Relaxed surfaces of Hf3ZrC2 (R-3m)

Miller indices refer to the conventional cell with roughly a = 6.6 Å, c = 15.9 Å. A slab's termination, or an adsorbate's site, needn't be the most stable one. Unless it was free, the lattice is the bulk crystal's, which may come from another functional.

A (0001) slab (8 C, 12 Hf and 4 Zr atoms), relaxed in r2SCAN:
24
Lattice="6.5933 0 0 -3.2966 5.7099 0 0 0 22.8722" pbc="T T F"
Zr 0 0 7.511
Hf 3.297 0.004 7.588
Hf 1.652 2.853 7.588
Hf 4.941 2.853 7.588
C 1.649 0.952 8.772
C 4.945 0.952 8.772
C 0 3.807 8.798
C 3.297 3.806 8.772
Hf 0 1.886 10.042
Hf -1.664 4.767 10.042
Hf 1.664 4.767 10.042
Zr 3.297 1.903 10.095
Hf 1.633 0.943 12.831
Hf 4.96 0.943 12.831
Zr 0 3.807 12.777
Hf 3.297 3.824 12.831
C 0 1.904 14.1
C 3.297 1.903 14.074
C -1.648 4.758 14.1
C 1.648 4.758 14.1
Hf -1.645 2.857 15.284
Hf 1.645 2.857 15.284
Hf 0 5.706 15.284
Zr 0 0 15.361

A (01-15) slab (16 C, 24 Hf and 8 Zr atoms), relaxed in r2SCAN with the first 18 atoms held:
48
Lattice="6.5933 0 0 3.2966 10.883 0 0 0 25.9771" pbc="T T F"
Hf 1.659 3.228 11.49
Hf 4.934 3.228 11.49
Zr 3.297 8.72 11.593
Hf 6.593 8.763 11.646
C 4.945 10.181 12.265
C 8.242 10.181 12.265
Hf 6.593 0.715 12.885
Zr 3.297 0.759 12.937
Hf 4.934 6.25 13.04
Hf 8.253 6.25 13.04
C 3.297 7.684 13.65
C 6.593 7.684 13.65
Hf 4.934 9.118 14.26
Hf 8.253 9.118 14.26
Zr 6.593 3.727 14.363
Hf 3.297 3.77 14.416
C 1.648 5.188 15.035
C 4.945 5.188 15.035
Hf 1.636 5.38 7.585
Hf 4.957 5.38 7.585
C 3.297 6.787 8.099
C 6.593 6.811 8.081
Zr 3.297 2.871 8.821
Hf 6.593 2.914 8.875
Hf 4.95 8.123 8.885
Hf 8.237 8.123 8.885
C 1.65 4.282 9.493
C 4.943 4.282 9.493
Hf 3.297 5.729 10.18
Zr 6.593 5.769 10.231
Hf 1.655 0.329 10.282
Hf 4.939 0.329 10.282
C 3.297 1.778 10.824
C 6.593 1.782 10.834
Hf 6.593 6.629 15.632
Hf 1.635 1.24 15.737
Hf 4.958 1.24 15.737
Zr 3.297 6.668 15.681
C 3.297 2.704 16.41
C 6.593 2.709 16.42
Hf 1.637 4.098 17.017
Hf 4.957 4.098 17.017
Zr 6.593 9.721 17.015
Hf 3.297 9.782 17.012
C 1.65 0.206 17.815
C 4.943 0.206 17.815
Hf 3.297 1.611 18.32
Zr 6.593 1.632 18.38

A (01-12) slab (12 C, 18 Hf and 6 Zr atoms), relaxed in r2SCAN with the first 12 atoms held:
36
Lattice="6.5089 0 0 0 6.5933 0 0 0 26.68" pbc="T T F"
Hf 1.782 1.637 12.132
Hf 1.782 4.956 12.132
C 3.339 0 12.19
Hf 4.897 1.637 12.248
C 3.339 3.297 12.19
Hf 4.897 4.956 12.248
Hf 0.046 0 14.548
Zr 3.401 0 14.492
C 5.009 1.648 14.506
Zr 0.108 3.297 14.52
Hf 3.463 3.297 14.463
C 5.009 4.945 14.506
C 0.049 0 7.517
C 0.035 3.297 7.488
Hf 1.564 1.658 7.675
Hf 5.03 1.653 7.705
Hf 1.564 4.935 7.675
Hf 5.03 4.94 7.705
Hf 0.095 0 9.857
Zr 3.257 0 9.879
C 1.667 1.649 9.887
Zr 0.032 3.297 9.888
Hf 3.199 3.297 9.893
C 1.667 4.945 9.887
C 0.18 0 16.8
Hf 1.761 1.661 16.845
Hf 5.138 1.654 16.781
C 0.169 3.297 16.814
Hf 1.761 4.932 16.845
Hf 5.138 4.939 16.781
Hf 0.289 0 19.021
Zr 3.368 0 18.978
Hf 3.314 3.297 18.97
Zr 0.247 3.297 19.064
C 1.805 1.646 19.167
C 1.805 4.947 19.167

A (10-17) slab (20 C, 30 Hf and 10 Zr atoms), relaxed in r2SCAN with the first 26 atoms held:
60
Lattice="6.5933 0 0 -3.2966 14.3312 0 0 0 26.4057" pbc="T T F"
C 0 11.144 11.099
C 3.297 11.144 11.099
Hf 3.297 13.378 11.536
Zr 0 13.391 11.603
Hf 1.659 6.273 11.707
Hf 4.934 6.273 11.707
C -1.648 8.489 12.151
C 1.648 8.489 12.151
Hf -1.637 10.706 12.595
Hf 1.637 10.706 12.595
Zr 3.297 3.588 12.699
Hf 0 3.601 12.766
C 0 5.835 13.203
C 3.297 5.835 13.203
Hf 0 8.069 13.64
Zr 3.297 8.082 13.707
Hf 1.637 0.965 13.811
Hf 4.956 0.965 13.811
C 1.648 3.181 14.255
C 4.945 3.181 14.255
Hf 1.659 5.397 14.699
Hf 4.934 5.397 14.699
Zr 3.297 12.611 14.803
Hf 0 12.624 14.87
C 0 0.527 15.306
C 3.297 0.527 15.306
Hf 1.648 2.442 7.538
Hf 4.945 2.442 7.538
C 1.66 4.414 8.022
C 4.933 4.414 8.022
Zr 3.297 14.175 8.508
Hf 0 14.191 8.583
C 0 2.098 8.985
C 3.297 2.085 8.995
Hf 3.297 4.449 9.29
Zr 0 4.497 9.277
Hf -1.637 11.578 9.618
Hf 1.637 11.578 9.618
C -1.65 13.777 10.037
C 1.65 13.777 10.037
Hf 1.634 1.662 10.528
Hf 4.959 1.662 10.528
Zr 0 8.867 10.607
Hf 3.297 8.89 10.677
Hf 3.297 2.775 15.734
Zr 0 2.796 15.801
Hf -1.633 9.986 15.831
Hf 1.633 9.986 15.831
C -1.648 12.221 16.381
C 1.648 12.221 16.381
Hf 1.635 0.092 16.786
Hf 4.959 0.092 16.786
Zr 0 7.292 16.97
Hf 3.297 7.336 16.978
C 0 9.534 17.302
C 3.297 9.542 17.288
Hf 3.297 11.712 17.815
Zr 0 11.714 17.886
Hf -1.646 9.123 18.727
Hf 1.646 9.123 18.727
